Relaxed point defects in AgAuAl2O4 (P-6m2)

Each is one defect in a periodic cell, named by the atoms that it adds and removes. Nearby atoms may have rearranged, and its site needn't be the most stable one. Unless it was free, the lattice is the bulk crystal's, which may come from another functional.

N in place of one O atom (Ag12Al24Au12NO47, charge +1), loosely relaxed in r2SCAN:
96
Lattice="8.6703 5.0058 0 0 10.0116 0 0 0 12.245" pbc="T T T"
Ag 2.889 1.673 0.026
Ag 4.335 4.183 0
Ag 1.436 9.189 0.002
Ag 4.325 9.182 0.007
Ag 7.192 9.205 0.011
Ag 5.775 11.694 0.008
N 0.103 2.231 1.885
O 0.952 3.744 1.932
O 4.33 4.201 2.13
O 2.918 6.632 2.121
O 5.787 6.694 2.106
O 1.424 9.158 2.132
O 4.306 9.18 2.126
O 7.102 9.268 2.145
O 8.662 11.638 2.107
O 5.761 11.706 2.129
O 7.273 14.174 2.12
O 2.908 11.671 2.155
Al 5.841 5.03 3.037
Al 1.453 7.441 3.037
Al 7.204 7.594 3.044
Al 4.341 2.511 3.059
Al 4.356 7.533 3.069
Al 2.891 9.992 3.061
Al 5.729 10.042 3.099
Al 8.577 9.982 3.082
Al 7.211 12.484 3.068
Al 1.486 2.441 3.202
Al 3.052 5.075 3.201
Al 0.024 9.841 3.191
O 1.462 5.711 3.893
O 7.34 5.882 3.894
O 2.876 3.386 3.974
O 5.792 3.37 4.007
O 0.012 8.233 4.046
O 2.872 8.304 4.008
O 5.764 8.36 4.035
O 1.411 10.8 4.003
O 4.31 10.859 4.043
O 7.199 10.857 4.045
O 4.434 5.88 4.053
O 8.658 8.351 4.083
Au 2.897 3.341 6.133
Au 5.799 3.349 6.13
Au 1.451 5.811 6.093
Au 7.255 5.852 6.09
Au 2.891 8.324 6.131
Au 5.782 8.347 6.142
Au 1.449 10.832 6.149
Au 7.222 10.849 6.15
Au 4.37 5.85 6.164
Au 0.01 8.312 6.161
Au 8.655 8.352 6.161
Au 4.34 10.843 6.153
O 0.009 3.334 8.234
O 2.911 3.328 8.235
O 1.457 5.849 8.229
O 4.344 5.837 8.247
O 7.229 5.832 8.23
O 0.01 8.342 8.248
O 2.903 8.342 8.241
O 5.787 8.342 8.242
O 1.466 10.84 8.242
O 7.235 10.847 8.244
O 5.792 13.345 8.239
O 4.348 10.842 8.251
Al 1.461 2.498 9.173
Al 0.011 5.008 9.175
Al 2.9 5.007 9.173
Al 5.793 5.002 9.186
Al 1.458 7.506 9.187
Al 4.345 7.509 9.193
Al 7.232 7.503 9.175
Al 0.007 10.008 9.177
Al 2.903 10.009 9.199
Al 5.793 10.008 9.197
Al 4.347 12.511 9.195
Al 7.233 12.513 9.194
O 0.008 1.656 10.102
O 1.463 4.176 10.093
O 4.345 4.17 10.137
O 0.012 6.672 10.135
O 2.899 6.672 10.138
O 5.79 6.671 10.133
O 1.454 9.175 10.138
O 4.346 9.173 10.146
O 7.241 9.173 10.135
O 2.899 11.682 10.147
O 5.792 11.679 10.145
O 7.235 14.182 10.137
Ag 0.016 1.729 12.163
Ag 1.443 4.177 12.167
Ag 7.246 4.187 12.242
Ag 2.899 6.668 12.242
Ag 5.794 6.683 12.236
Ag 8.669 11.677 12.238

N in place of one O atom (Ag23Al46Au23NO91, charge -1), loosely relaxed in r2SCAN:
184
Lattice="10.1153 -7.5087 0 0 -5.0058 12.245 -8.6703 -10.0116 0" pbc="T T T"
Ag 1.441 -15.848 0.004
Ag 2.889 -13.356 0.009
Ag -7.226 -10.848 0.005
Ag -4.344 -10.841 0.009
Ag -5.778 -8.34 0.004
Ag 8.677 -8.338 0.009
O -1.462 -15.849 2.098
O 1.422 -15.839 2.094
O -2.895 -13.349 2.101
O -0.011 -13.337 2.098
O 2.89 -13.348 2.116
O 5.791 -13.338 2.098
O -7.226 -10.872 2.096
O -4.337 -10.846 2.116
O -1.445 -10.843 2.101
O 1.446 -10.842 2.102
O 4.337 -10.843 2.103
O 7.227 -10.844 2.101
O -5.759 -8.331 2.094
O -2.875 -8.34 2.097
O 0.005 -8.344 2.102
O 2.891 -8.345 2.104
O 5.777 -8.345 2.102
O 8.67 -8.343 2.116
O -1.441 -5.843 2.101
O 1.445 -5.848 2.102
O 4.33 -5.846 2.101
O -0.003 -3.352 2.099
O 2.892 -3.353 2.099
Al 1.468 -17.506 3.117
Al -2.894 -15.019 3.055
Al -0.001 -15.018 3.052
Al 2.89 -15.045 3.115
Al -4.338 -12.515 3.056
Al -1.448 -12.513 3.056
Al 1.445 -12.515 3.055
Al 4.337 -12.515 3.055
Al -5.805 -9.998 3.117
Al -2.891 -10.011 3.055
Al 0.001 -10.012 3.056
Al 2.891 -10.013 3.057
Al 5.782 -10.011 3.057
Al 8.671 -10.012 3.056
Al -4.335 -7.51 3.053
Al -1.443 -7.51 3.054
Al 1.446 -7.51 3.056
Al 4.334 -7.51 3.057
Al 7.224 -7.508 3.055
Al -2.888 -5.005 3.055
Al -0.001 -5.008 3.056
Al 2.889 -5.009 3.057
Al 1.444 -2.503 3.055
O -0.043 -16.679 4
O -4.334 -14.192 3.998
O -1.454 -14.18 3.994
O 1.418 -14.15 4
O 4.362 -14.151 3.999
O -5.766 -11.72 4.002
O -2.885 -11.684 4
O -0.002 -11.673 3.997
O 2.89 -11.672 4
O 5.784 -11.674 3.997
O -4.293 -9.17 4.001
O -1.435 -9.177 3.997
O 1.447 -9.177 3.998
O 4.333 -9.177 3.999
O 7.217 -9.181 4
O -2.881 -6.671 3.993
O 0.002 -6.677 3.999
O 2.888 -6.678 3.999
O 5.77 -6.676 3.997
O -1.448 -4.179 3.997
O 1.444 -4.183 3.997
O -0.015 -1.708 4.002
N 2.89 -16.686 4.076
Au 1.449 -19.192 6.118
Au -2.892 -16.687 6.116
Au 0 -16.687 6.117
Au 2.897 -16.696 6.09
Au -4.336 -14.187 6.116
Au -1.449 -14.185 6.113
Au 1.443 -14.185 6.116
Au 4.34 -14.187 6.115
Au -5.783 -11.683 6.119
Au -2.889 -11.684 6.115
Au -0.001 -11.681 6.114
Au 2.891 -11.68 6.115
Au 5.782 -11.682 6.115
Au -4.335 -9.177 6.117
Au -1.443 -9.18 6.114
Au 1.444 -9.179 6.116
Au 4.336 -9.179 6.117
Au 7.225 -9.179 6.116
Au -2.888 -6.675 6.113
Au 0.001 -6.676 6.119
Au 2.891 -6.677 6.119
Au -1.444 -4.174 6.116
Au 1.444 -4.176 6.118
O 1.446 -19.192 8.243
O -2.891 -16.687 8.238
O -0.001 -16.686 8.24
O 2.89 -16.687 8.246
O -7.225 -14.186 8.24
O -4.337 -14.185 8.239
O -1.447 -14.184 8.236
O 1.443 -14.183 8.239
O 4.336 -14.183 8.239
O 7.227 -14.183 8.237
O -5.781 -11.684 8.242
O -2.891 -11.682 8.236
O -0.001 -11.681 8.235
O 2.89 -11.681 8.236
O 5.781 -11.682 8.236
O 8.672 -11.683 8.239
O -4.334 -9.177 8.24
O -1.445 -9.178 8.236
O 1.445 -9.178 8.236
O 4.335 -9.178 8.236
O 7.225 -9.179 8.237
O 0.001 -6.675 8.239
O 2.89 -6.676 8.239
Al 0.003 -20.023 9.18
Al -1.443 -17.52 9.177
Al 1.451 -17.518 9.176
Al 4.328 -17.519 9.176
Al -5.781 -15.018 9.184
Al -2.892 -15.018 9.179
Al -0.001 -15.019 9.178
Al 2.89 -15.025 9.174
Al 5.78 -15.019 9.177
Al -7.226 -12.515 9.184
Al -4.339 -12.514 9.18
Al -1.447 -12.516 9.176
Al 1.445 -12.517 9.177
Al 4.335 -12.518 9.177
Al 7.227 -12.516 9.179
Al -2.893 -10.012 9.177
Al -0.001 -10.013 9.176
Al 2.89 -10.013 9.177
Al 5.782 -10.013 9.177
Al -1.445 -7.509 9.18
Al 1.445 -7.509 9.181
Al 4.336 -7.509 9.18
Al 0.001 -5.007 9.184
O 1.445 -20.861 10.136
O -2.89 -18.356 10.13
O 0 -18.354 10.132
O 2.89 -18.357 10.141
O -4.335 -15.854 10.136
O -1.447 -15.851 10.132
O 1.441 -15.849 10.136
O 4.338 -15.849 10.136
O -5.78 -13.352 10.136
O 2.889 -13.35 10.132
O -2.891 -13.349 10.13
O -0.003 -13.348 10.131
O 5.782 -13.348 10.132
O -4.336 -10.845 10.131
O -1.446 -10.847 10.13
O 1.445 -10.847 10.13
O 4.335 -10.848 10.13
O 7.225 -10.847 10.13
O -2.888 -8.343 10.132
O 0 -8.346 10.13
O 2.891 -8.346 10.131
O -1.445 -5.842 10.136
O 1.445 -5.843 10.136
Ag -2.893 -18.35 12.241
Ag -0.002 -18.353 12.239
Ag 1.445 -15.855 12.241
Ag 4.335 -15.854 12.242
Ag -1.45 -15.85 12.241
Ag 2.891 -13.35 12.24
Ag -2.892 -13.348 12.239
Ag -0.001 -13.349 12.24
Ag 5.783 -13.348 12.24
Ag -4.336 -10.846 12.239
Ag -1.446 -10.846 12.239
Ag 1.445 -10.846 12.24
Ag 4.335 -10.845 12.24
Ag 7.224 -10.844 12.24
Ag -2.888 -8.34 12.241
Ag 0 -8.342 12.241
Ag 2.888 -8.342 12.241

N in place of one O atom (Ag23Al46Au23NO91, atomic moments summing to 1 μB), relaxed in r2SCAN:
184
Lattice="10.1153 -7.5087 0 0 -5.0058 12.245 -8.6703 -10.0116 0" pbc="T T T"
Ag 1.441 -15.848 0.012
Ag 2.89 -13.356 0.016
Ag -2.893 -13.345 0.002
Ag -0.002 -13.348 0
Ag -7.227 -10.848 0.013
Ag -4.343 -10.841 0.016
Ag -1.448 -10.845 0.001
Ag 1.445 -10.848 0.002
Ag 4.336 -10.847 0.002
Ag -5.778 -8.341 0.013
Ag -2.891 -8.343 0.002
Ag 0 -8.344 0.001
Ag 2.891 -8.344 0.001
Ag 5.783 -8.342 0.001
Ag 8.676 -8.338 0.016
Ag -4.335 -5.84 0.001
Ag -1.446 -5.84 0.001
Ag 1.444 -5.84 0.002
Ag 4.334 -5.839 0.002
Ag 7.223 -5.838 0.002
Ag -2.888 -3.335 0.001
Ag 0 -3.336 0.002
Ag 2.888 -3.336 0.002
O -1.455 -15.85 2.112
O 1.428 -15.844 2.111
O 2.891 -13.352 2.128
O -2.893 -13.348 2.112
O -0.007 -13.342 2.11
O 5.788 -13.343 2.112
O -7.228 -10.865 2.111
O -4.339 -10.844 2.13
O -1.445 -10.844 2.112
O 1.446 -10.843 2.113
O 4.335 -10.843 2.113
O 7.225 -10.843 2.113
O -5.764 -8.335 2.112
O -2.882 -8.34 2.113
O 0.004 -8.344 2.113
O 2.89 -8.344 2.115
O 5.779 -8.344 2.114
O 8.673 -8.341 2.131
O -1.444 -5.842 2.113
O 1.445 -5.845 2.114
O 4.332 -5.844 2.113
O -0.003 -3.347 2.112
O 2.89 -3.348 2.112
Al 1.464 -17.51 3.12
Al -2.893 -15.018 3.065
Al 0 -15.017 3.062
Al 2.89 -15.04 3.121
Al -4.337 -12.516 3.065
Al -1.446 -12.513 3.064
Al 1.445 -12.514 3.063
Al 4.336 -12.514 3.063
Al -5.801 -10.002 3.122
Al -2.889 -10.012 3.064
Al 0.001 -10.012 3.065
Al 2.89 -10.012 3.066
Al 5.779 -10.012 3.066
Al 8.67 -10.013 3.065
Al -4.336 -7.509 3.063
Al -1.443 -7.51 3.064
Al 1.445 -7.509 3.066
Al 4.334 -7.509 3.066
Al 7.223 -7.508 3.066
Al -2.89 -5.005 3.064
Al -0.001 -5.008 3.065
Al 2.889 -5.008 3.066
Al 1.444 -2.504 3.064
O -0.039 -16.68 4.022
O -4.334 -14.19 4.012
O -1.451 -14.18 4.01
O 1.422 -14.153 4.016
O 4.359 -14.153 4.02
O -5.768 -11.716 4.018
O -2.885 -11.683 4.016
O -0.002 -11.675 4.01
O 2.891 -11.672 4.014
O 5.782 -11.675 4.011
O -4.297 -9.172 4.022
O -1.438 -9.177 4.012
O 1.446 -9.176 4.013
O 4.333 -9.176 4.012
O 7.218 -9.18 4.018
O -2.884 -6.672 4.013
O 0.001 -6.677 4.013
O 2.889 -6.677 4.015
O 5.773 -6.676 4.013
O -1.449 -4.177 4.012
O 1.444 -4.181 4.012
O -0.016 -1.705 4.022
N 2.889 -16.686 4.093
Au 1.447 -19.188 6.127
Au -2.887 -16.685 6.124
Au 0.003 -16.685 6.123
Au 2.894 -16.689 6.098
Au -4.337 -14.182 6.125
Au -1.446 -14.183 6.121
Au 1.449 -14.186 6.123
Au 4.34 -14.191 6.123
Au -5.787 -11.681 6.127
Au -2.89 -11.682 6.123
Au 0.001 -11.684 6.121
Au 2.89 -11.676 6.122
Au 5.781 -11.68 6.122
Au -4.337 -9.178 6.123
Au -1.449 -9.18 6.122
Au 1.44 -9.178 6.124
Au 4.333 -9.176 6.124
Au 7.22 -9.179 6.124
Au -2.885 -6.675 6.122
Au 0.002 -6.678 6.126
Au 2.895 -6.675 6.126
Au -1.445 -4.174 6.124
Au 1.446 -4.179 6.126
O 1.447 -19.188 8.236
O -2.889 -16.686 8.237
O 0.003 -16.686 8.231
O 2.89 -16.687 8.24
O -7.225 -14.183 8.241
O -4.336 -14.183 8.24
O -1.445 -14.184 8.234
O 1.446 -14.185 8.236
O 4.335 -14.186 8.232
O 7.226 -14.183 8.233
O -5.782 -11.681 8.24
O -2.891 -11.681 8.234
O 0 -11.682 8.236
O 2.89 -11.681 8.236
O 5.78 -11.682 8.236
O 8.672 -11.68 8.24
O -4.338 -9.178 8.232
O -1.447 -9.178 8.235
O 1.444 -9.177 8.235
O 4.335 -9.177 8.237
O 7.226 -9.178 8.233
O 0 -6.674 8.24
O 2.891 -6.674 8.238
Al 0.001 -20.023 9.186
Al -1.444 -17.52 9.182
Al 1.451 -17.519 9.184
Al 4.329 -17.52 9.185
Al -5.78 -15.017 9.19
Al -2.891 -15.017 9.184
Al 0.001 -15.017 9.182
Al 2.89 -15.024 9.182
Al 5.78 -15.018 9.182
Al -7.225 -12.515 9.191
Al -4.337 -12.515 9.186
Al -1.445 -12.515 9.182
Al 1.446 -12.516 9.182
Al 4.335 -12.516 9.182
Al 7.226 -12.514 9.185
Al -2.891 -10.013 9.182
Al -0.001 -10.013 9.182
Al 2.89 -10.012 9.183
Al 5.78 -10.012 9.183
Al -1.445 -7.509 9.185
Al 1.445 -7.508 9.186
Al 4.336 -7.508 9.186
Al 0 -5.006 9.191
O 1.444 -20.857 10.138
O -2.888 -18.355 10.133
O 0 -18.352 10.13
O 2.889 -18.356 10.142
O -4.333 -15.853 10.139
O -1.443 -15.852 10.132
O 1.442 -15.851 10.135
O 4.338 -15.851 10.135
O 2.891 -13.352 10.132
O -5.779 -13.349 10.14
O -2.888 -13.348 10.133
O 0 -13.349 10.133
O 5.78 -13.35 10.132
O -4.335 -10.844 10.132
O -1.446 -10.847 10.132
O 1.445 -10.847 10.133
O 4.335 -10.847 10.134
O 7.224 -10.845 10.134
O -2.891 -8.344 10.131
O 0 -8.345 10.133
O 2.891 -8.344 10.134
O -1.447 -5.842 10.139
O 1.445 -5.841 10.139
